Relaxed structures: Fm-3m Na2O(110) on Fm-3m SrS(100)

5 cells of Na2O(110) on 6 of SrS(100), with [1-11] along [01-3]; the film is strained by +4.7% and −1.3% in the plane and −0.1% along its normal. The learned potential PET-MAD placed the film on the substrate, for up to three pairs of terminations. DFT then relaxed up to 6 Å on each side of the interface, with the rest of the substrate held and the rest of the film rigid, and the same atoms of each slab alone.

The interface (100 Na, 50 O, 36 S and 36 Sr atoms), relaxed in r2SCAN+rVV10:
222
Lattice="4.2603 8.5205 0 -8.5205 8.5205 0 0 0 50.4" pbc="T T F"
Sr -2.126 2.133 7.717
S -4.257 4.264 7.671
S 0.004 4.264 7.671
Sr -6.387 6.393 7.717
Sr -2.126 6.393 7.717
Sr 2.134 6.393 7.717
S -8.517 8.524 7.671
S -4.257 8.524 7.671
S 0.004 8.524 7.671
Sr -6.387 10.653 7.717
Sr -2.126 10.653 7.717
S -4.257 12.784 7.671
S -2.127 2.134 10.675
Sr -4.255 4.264 10.659
Sr 0.005 4.264 10.659
S -6.387 6.395 10.675
S -2.127 6.395 10.675
S 2.133 6.395 10.675
Sr -8.516 8.524 10.659
Sr -4.255 8.524 10.659
Sr 0.005 8.524 10.659
S -6.387 10.655 10.675
S -2.127 10.655 10.675
Sr -4.255 12.785 10.659
S 0 0 13.681
Sr -2.13 2.13 13.681
S -4.26 4.26 13.681
S 0 4.26 13.681
Sr -6.39 6.39 13.681
Sr -2.13 6.39 13.681
Sr 2.13 6.39 13.681
S -4.26 8.521 13.681
S 0 8.521 13.681
Sr -6.39 10.651 13.681
Sr -2.13 10.651 13.681
S -4.26 12.781 13.681
Sr 0 0 16.694
S -2.13 2.13 16.694
Sr -4.26 4.26 16.694
Sr 0 4.26 16.694
S -6.39 6.39 16.694
S -2.13 6.39 16.694
S 2.13 6.39 16.694
Sr -4.26 8.521 16.694
Sr 0 8.521 16.694
S -6.39 10.651 16.694
S -2.13 10.651 16.694
Sr -4.26 12.781 16.694
S -0.003 4.26 19.61
S -4.258 8.521 19.607
S -4.291 4.291 19.733
Sr -2.132 6.389 19.656
Sr 2.192 6.384 19.713
S 0.025 8.487 19.732
S 4.214 8.556 19.729
Sr -6.393 10.649 19.684
S -4.218 12.74 19.732
Sr -2.195 14.912 19.708
Sr -2.074 10.645 19.759
Sr 2.07 10.654 19.752
Sr 0.077 4.239 22.412
Sr -4.355 8.528 22.406
S -2.128 6.399 22.614
S 2.202 6.194 22.73
S -6.473 6.579 22.712
S -6.392 10.645 22.669
S -2.183 2.345 22.851
Sr -4.259 4.495 22.885
Sr 0.016 8.291 22.869
Sr 4.017 8.591 22.91
S -2.099 10.413 22.902
Sr -4.023 12.716 22.912
Na -2.341 8.029 25.101
Na -1.897 5.04 25.157
O -4.151 5.055 25.257
Na 2.03 7.003 25.326
O -0.126 7.755 25.264
O 3.383 8.838 25.307
Na 1.145 9.699 25.342
O -3.404 12.513 25.313
Na -2.043 14.347 25.317
Na -0.015 2.423 25.385
Na -4.302 10.427 25.373
Na -1.165 11.651 25.355
Na -7.113 8.639 25.527
Na -5.692 12.741 25.528
O -6.414 10.692 26.005
O -0.939 3.939 27.111
Na 0.167 6.087 27.104
Na -4.427 6.766 27.074
O -3.341 8.923 27.095
Na -3.334 4.199 27.224
Na -0.938 8.629 27.244
O 2.471 5.645 27.322
O -6.741 7.205 27.311
Na 3.717 7.695 27.277
O -0.01 10.675 27.314
Na -3.732 13.677 27.275
Na 2.439 10.31 27.41
Na -2.471 11.063 27.403
Na 1.371 3.501 27.558
Na -5.655 9.357 27.553
Na -1.506 5.157 29.144
Na -2.776 7.688 29.142
O -3.829 5.557 29.19
Na 1.872 6.873 29.198
O -0.446 7.289 29.196
O 2.992 9.002 29.243
Na 0.62 9.407 29.249
Na -0.636 11.96 29.242
O -3.006 12.367 29.243
Na -1.88 14.496 29.187
Na -7.459 8.514 29.264
Na -5.333 12.853 29.265
Na -0.194 2.539 29.364
Na -4.08 10.308 29.364
O -6.397 10.684 29.395
Na 1.484 3.441 31.18
O -0.859 3.867 31.18
Na -3.202 4.293 31.18
O 2.549 5.571 31.18
Na 0.206 5.997 31.18
Na -4.48 6.85 31.18
O -6.824 7.276 31.18
Na 3.614 7.702 31.18
Na -1.072 8.554 31.18
O -3.415 8.98 31.18
Na -5.759 9.406 31.18
Na 2.336 10.258 31.18
O -0.007 10.684 31.18
Na -2.35 11.11 31.18
Na -3.628 13.666 31.18
Na -0.22 2.589 33.109
Na -1.498 5.145 33.109
O -3.841 5.571 33.109
Na 1.91 6.849 33.109
O -0.433 7.276 33.109
Na -2.776 7.702 33.109
Na -7.463 8.554 33.109
O 2.975 8.98 33.109
Na 0.632 9.406 33.109
Na -4.054 10.258 33.109
O -6.398 10.684 33.109
Na -0.646 11.962 33.109
O -2.989 12.388 33.109
Na -5.333 12.814 33.109
Na -1.924 14.518 33.109
Na 1.484 3.441 35.037
O -0.859 3.867 35.037
Na -3.202 4.293 35.037
O 2.549 5.571 35.037
Na 0.206 5.997 35.037
Na -4.48 6.85 35.037
O -6.824 7.276 35.037
Na 3.614 7.702 35.037
Na -1.072 8.554 35.037
O -3.415 8.98 35.037
Na -5.759 9.406 35.037
Na 2.336 10.258 35.037
O -0.007 10.684 35.037
Na -2.35 11.11 35.037
Na -3.628 13.666 35.037
Na -0.22 2.589 36.965
Na -1.498 5.145 36.965
O -3.841 5.571 36.965
Na 1.91 6.849 36.965
O -0.433 7.276 36.965
Na -2.776 7.702 36.965
Na -7.463 8.554 36.965
O 2.975 8.98 36.965
Na 0.632 9.406 36.965
Na -4.054 10.258 36.965
O -6.398 10.684 36.965
Na -0.646 11.962 36.965
O -2.989 12.388 36.965
Na -5.333 12.814 36.965
Na -1.924 14.518 36.965
Na 1.485 3.444 38.88
O -0.858 3.867 38.856
Na -3.2 4.289 38.879
O 2.55 5.571 38.856
Na 0.208 5.993 38.879
Na -4.48 6.852 38.88
O -6.822 7.275 38.856
Na 3.616 7.697 38.879
Na -1.071 8.556 38.88
O -3.414 8.979 38.856
Na -5.756 9.401 38.879
Na 2.337 10.26 38.88
O -0.006 10.683 38.856
Na -2.348 11.105 38.879
Na -3.627 13.668 38.88
Na -0.216 2.587 40.791
Na -1.499 5.148 40.793
Na 1.909 6.852 40.793
Na -2.772 7.699 40.791
Na -7.463 8.556 40.793
Na 0.636 9.403 40.791
Na -4.055 10.26 40.793
Na -0.647 11.964 40.793
Na -5.329 12.811 40.791
Na -1.92 14.515 40.791
O -3.84 5.57 40.885
O -0.432 7.274 40.885
O 2.976 8.978 40.885
O -6.396 10.682 40.885
O -2.988 12.386 40.885
O -0.856 3.865 42.584
O 2.552 5.569 42.584
O -6.82 7.273 42.584
O -3.412 8.977 42.584
O -0.004 10.682 42.584
Na 1.436 3.552 42.769
Na -3.142 4.175 42.764
Na 0.266 5.879 42.764
Na -4.528 6.96 42.769
Na 3.674 7.583 42.764
Na -1.12 8.664 42.769
Na -5.699 9.287 42.764
Na 2.288 10.368 42.769
Na -2.29 10.991 42.764
Na -3.676 13.777 42.769

The strained slab of Fm-3m Na2O(110) alone (100 Na and 50 O atoms), relaxed in r2SCAN+rVV10:
150
Lattice="4.2603 8.5205 0 -8.5205 8.5205 0 0 0 30.72" pbc="T T F"
Na -0.163 2.47 6.668
Na -1.548 5.255 6.665
Na 1.86 6.959 6.665
Na -2.719 7.582 6.668
Na -7.513 8.663 6.665
Na 0.689 9.286 6.668
Na -4.105 10.367 6.665
Na -0.696 12.071 6.665
Na -5.275 12.694 6.668
Na -1.867 14.399 6.668
O -3.841 5.568 6.847
O -0.433 7.272 6.847
O 2.975 8.976 6.847
O -6.397 10.68 6.847
O -2.989 12.384 6.847
O -0.86 3.864 8.545
O 2.548 5.569 8.545
O -6.824 7.273 8.545
O -3.416 8.977 8.545
O -0.008 10.681 8.545
Na 1.484 3.439 8.638
Na -3.201 4.292 8.639
Na 0.207 5.996 8.639
Na -4.48 6.847 8.638
Na 3.615 7.7 8.639
Na -1.072 8.551 8.638
Na -5.758 9.404 8.639
Na 2.336 10.255 8.638
Na -2.349 11.108 8.639
Na -3.628 13.664 8.638
Na -0.22 2.584 10.552
Na -1.5 5.148 10.551
O -3.842 5.57 10.573
Na 1.908 6.852 10.551
O -0.434 7.274 10.573
Na -2.776 7.697 10.552
Na -7.465 8.556 10.551
O 2.974 8.978 10.573
Na 0.632 9.401 10.552
Na -4.056 10.26 10.551
O -6.399 10.682 10.573
Na -0.648 11.964 10.551
O -2.99 12.386 10.573
Na -5.333 12.809 10.552
Na -1.924 14.513 10.552
Na 1.482 3.441 12.466
O -0.861 3.866 12.466
Na -3.205 4.293 12.466
O 2.547 5.571 12.466
Na 0.204 5.997 12.466
Na -4.483 6.849 12.466
O -6.826 7.275 12.466
Na 3.612 7.701 12.466
Na -1.074 8.553 12.466
O -3.418 8.979 12.466
Na -5.761 9.405 12.466
Na 2.334 10.257 12.466
O -0.009 10.683 12.466
Na -2.353 11.109 12.466
Na -3.631 13.665 12.466
Na -0.222 2.588 14.395
Na -1.5 5.145 14.395
O -3.844 5.571 14.395
Na 1.908 6.849 14.395
O -0.436 7.275 14.395
Na -2.779 7.701 14.395
Na -7.465 8.553 14.395
O 2.973 8.979 14.395
Na 0.63 9.405 14.395
Na -4.057 10.257 14.395
O -6.4 10.683 14.395
Na -0.648 11.961 14.395
O -2.992 12.387 14.395
Na -5.335 12.813 14.395
Na -1.927 14.517 14.395
Na 1.482 3.441 16.323
O -0.861 3.866 16.323
Na -3.205 4.293 16.323
O 2.547 5.571 16.323
Na 0.204 5.997 16.323
Na -4.483 6.849 16.323
O -6.826 7.275 16.323
Na 3.612 7.701 16.323
Na -1.074 8.553 16.323
O -3.418 8.979 16.323
Na -5.761 9.405 16.323
Na 2.334 10.257 16.323
O -0.009 10.683 16.323
Na -2.353 11.109 16.323
Na -3.631 13.665 16.323
Na -0.222 2.588 18.251
Na -1.5 5.145 18.251
O -3.844 5.571 18.251
Na 1.908 6.849 18.251
O -0.436 7.275 18.251
Na -2.779 7.701 18.251
Na -7.465 8.553 18.251
O 2.973 8.979 18.251
Na 0.63 9.405 18.251
Na -4.057 10.257 18.251
O -6.4 10.683 18.251
Na -0.648 11.961 18.251
O -2.992 12.387 18.251
Na -5.335 12.813 18.251
Na -1.927 14.517 18.251
O -0.86 3.866 20.143
O 2.548 5.57 20.143
O -6.824 7.274 20.143
O -3.416 8.978 20.143
O -0.008 10.682 20.143
Na 1.483 3.443 20.166
Na -3.202 4.288 20.165
Na 0.206 5.992 20.165
Na -4.482 6.851 20.166
Na 3.614 7.696 20.165
Na -1.073 8.555 20.166
Na -5.758 9.4 20.165
Na 2.335 10.259 20.166
Na -2.35 11.104 20.165
Na -3.63 13.668 20.166
Na -0.219 2.586 22.077
Na -1.501 5.147 22.079
Na 1.907 6.851 22.079
Na -2.775 7.698 22.077
Na -7.465 8.555 22.079
Na 0.633 9.402 22.077
Na -4.057 10.259 22.079
Na -0.649 11.963 22.079
Na -5.331 12.811 22.077
Na -1.923 14.515 22.077
O -3.842 5.569 22.171
O -0.434 7.273 22.171
O 2.974 8.977 22.171
O -6.398 10.681 22.171
O -2.99 12.385 22.171
O -0.858 3.864 23.87
O 2.55 5.569 23.87
O -6.823 7.273 23.87
O -3.414 8.977 23.87
O -0.006 10.681 23.87
Na -3.145 4.174 24.05
Na 0.264 5.878 24.05
Na 3.672 7.582 24.05
Na -5.701 9.286 24.05
Na -2.293 10.99 24.05
Na 1.434 3.551 24.055
Na -4.53 6.959 24.055
Na -1.122 8.663 24.055
Na 2.286 10.367 24.055
Na -3.678 13.776 24.055
